Relaxed structures: F-43m ZnSe(110) on Pa-3 MgTe2(110)

3 cells of ZnSe(110) on 1 of MgTe2(110), with [1-1-2] along [001]; the film is strained by +1.9% and +1.9% in the plane and −1.2% along its normal. The learned potential PET-MAD placed the film on the substrate, for up to three pairs of terminations. DFT then relaxed up to 6 Å on each side of the interface, with the rest of the substrate held and the rest of the film rigid, and the same atoms of each slab alone.

The interface (18 Mg, 30 Se, 36 Te and 30 Zn atoms), relaxed in r2SCAN+rVV10:
114
Lattice="7.0431 0 0 0 9.9604 0 0 0 56" pbc="T T F"
Te 4.68 4.923 7.128
Te 4.367 8.888 8.202
Te 2.595 1.087 8.283
Mg 7.023 5.008 8.674
Mg 6.939 0.112 8.761
Te 2.855 5.048 9.231
Te 6.169 2.602 9.764
Mg 3.574 7.519 10.702
Mg 3.378 2.477 10.753
Te 0.875 8.564 10.883
Te 6.234 6.386 10.962
Te 0.774 2.488 12.015
Te 4.297 0.016 12.16
Mg 0 0 13.31
Te 4.319 3.852 13.31
Mg 0 4.98 13.31
Te 2.724 6.108 13.31
Te 2.724 0 14.438
Te 6.246 7.47 14.672
Te 6.246 1.362 15.8
Mg 3.522 2.49 15.8
Te 0.797 3.618 15.8
Mg 3.522 7.47 15.8
Te 0.797 7.47 16.928
Te 4.319 4.98 17.162
Mg 0 0 18.29
Te 2.724 1.128 18.29
Mg 0 4.98 18.29
Te 4.319 8.832 18.29
Te 2.724 4.98 19.418
Te 6.246 2.49 19.652
Mg 3.522 2.49 20.78
Te 6.246 6.342 20.78
Mg 3.522 7.47 20.78
Te 0.797 8.598 20.78
Te 0.797 2.49 21.908
Te 4.319 0 22.142
Mg 0 0 23.27
Te 4.319 3.852 23.27
Mg 0 4.98 23.27
Te 2.724 6.108 23.27
Te 2.733 9.954 24.414
Te 6.263 7.471 24.602
Te 6.126 1.415 25.661
Mg 3.415 2.503 25.732
Te 0.715 3.636 25.804
Mg 3.624 7.486 25.825
Te 0.811 7.291 26.871
Te 4.307 4.902 27.146
Mg 6.978 9.786 27.793
Te 2.5 1.045 28.112
Mg 6.938 4.972 28.309
Te 4.314 8.882 28.349
Te 2.568 5.234 29.244
Se 6.32 5.358 30.913
Se 1.635 8.605 30.913
Se 4.337 1.958 31.006
Zn 2.146 1.001 31.233
Zn 4.058 4.33 31.218
Zn 6.554 7.711 31.466
Se 0.629 2.024 32.906
Zn 0.539 4.483 32.906
Zn 2.771 7.82 32.93
Zn 5.335 1.217 33.023
Se 2.835 5.357 33.056
Se 5.104 8.69 33.06
Se 6.39 5.328 34.913
Zn 1.729 1.204 34.95
Se 4.066 2.03 34.97
Zn 4.067 4.493 34.987
Zn 6.388 7.804 34.974
Se 1.659 8.68 34.958
Zn 5.226 1.187 36.926
Se 0.509 2.032 36.925
Zn 0.53 4.507 36.926
Se 2.857 5.352 36.925
Zn 2.878 7.827 36.926
Se 5.204 8.672 36.925
Zn 1.704 1.187 38.898
Se 4.031 2.032 38.897
Zn 4.052 4.507 38.898
Se 6.378 5.352 38.897
Zn 6.4 7.827 38.898
Se 1.683 8.672 38.897
Zn 5.226 1.187 40.87
Se 0.509 2.032 40.869
Zn 0.53 4.507 40.87
Se 2.857 5.352 40.869
Zn 2.878 7.827 40.87
Se 5.204 8.672 40.869
Zn 1.704 1.187 42.842
Se 4.031 2.032 42.842
Zn 4.052 4.507 42.842
Se 6.378 5.352 42.842
Zn 6.4 7.827 42.842
Se 1.683 8.672 42.842
Zn 5.235 1.183 44.79
Se 0.523 2.023 44.826
Zn 0.54 4.504 44.79
Se 2.871 5.344 44.826
Zn 2.888 7.824 44.79
Se 5.218 8.664 44.826
Zn 1.704 1.189 46.85
Se 4.032 2.031 46.774
Zn 4.052 4.51 46.85
Se 6.379 5.352 46.774
Zn 6.4 7.83 46.85
Se 1.684 8.672 46.774
Zn 5.568 0.942 48.266
Zn 0.873 4.262 48.266
Zn 3.221 7.582 48.266
Se 0.603 1.964 48.878
Se 2.95 5.284 48.878
Se 5.298 8.604 48.878

The strained slab of F-43m ZnSe(110) alone (30 Se and 30 Zn atoms), relaxed in r2SCAN+rVV10:
60
Lattice="7.0431 0 0 0 9.9604 0 0 0 32" pbc="T T F"
Se 4.117 1.964 7.006
Se 6.464 5.285 7.006
Se 1.769 8.605 7.006
Zn 2.039 0.942 7.618
Zn 4.387 4.262 7.618
Zn 6.734 7.583 7.618
Zn 5.218 1.19 9.034
Zn 0.522 4.51 9.034
Zn 2.87 7.83 9.034
Se 0.502 2.032 9.11
Se 2.85 5.352 9.11
Se 5.197 8.672 9.11
Zn 1.706 1.184 11.092
Se 4.037 2.024 11.059
Zn 4.054 4.504 11.092
Se 6.385 5.344 11.059
Zn 6.401 7.824 11.092
Se 1.689 8.664 11.059
Zn 5.217 1.188 13.042
Se 0.501 2.033 13.041
Zn 0.522 4.508 13.042
Se 2.848 5.353 13.041
Zn 2.869 7.829 13.042
Se 5.196 8.673 13.041
Zn 1.696 1.188 15.014
Se 4.022 2.033 15.014
Zn 4.043 4.508 15.014
Se 6.37 5.353 15.014
Zn 6.391 7.829 15.014
Se 1.674 8.673 15.014
Zn 5.217 1.188 16.987
Se 0.501 2.033 16.986
Zn 0.522 4.508 16.987
Se 2.848 5.353 16.986
Zn 2.869 7.829 16.987
Se 5.196 8.673 16.986
Zn 1.696 1.188 18.959
Se 4.022 2.033 18.958
Zn 4.043 4.508 18.959
Se 6.37 5.353 18.958
Zn 6.391 7.829 18.959
Se 1.674 8.673 18.958
Zn 5.227 1.185 20.906
Se 0.515 2.025 20.942
Zn 0.531 4.505 20.906
Se 2.862 5.345 20.942
Zn 2.879 7.825 20.906
Se 5.21 8.665 20.942
Se 4.023 2.033 22.89
Se 6.371 5.353 22.89
Se 1.675 8.673 22.89
Zn 1.696 1.19 22.966
Zn 4.043 4.511 22.966
Zn 6.391 7.831 22.966
Zn 5.56 0.943 24.382
Zn 0.864 4.263 24.382
Zn 3.212 7.583 24.382
Se 0.594 1.965 24.994
Se 2.942 5.285 24.994
Se 5.29 8.605 24.994
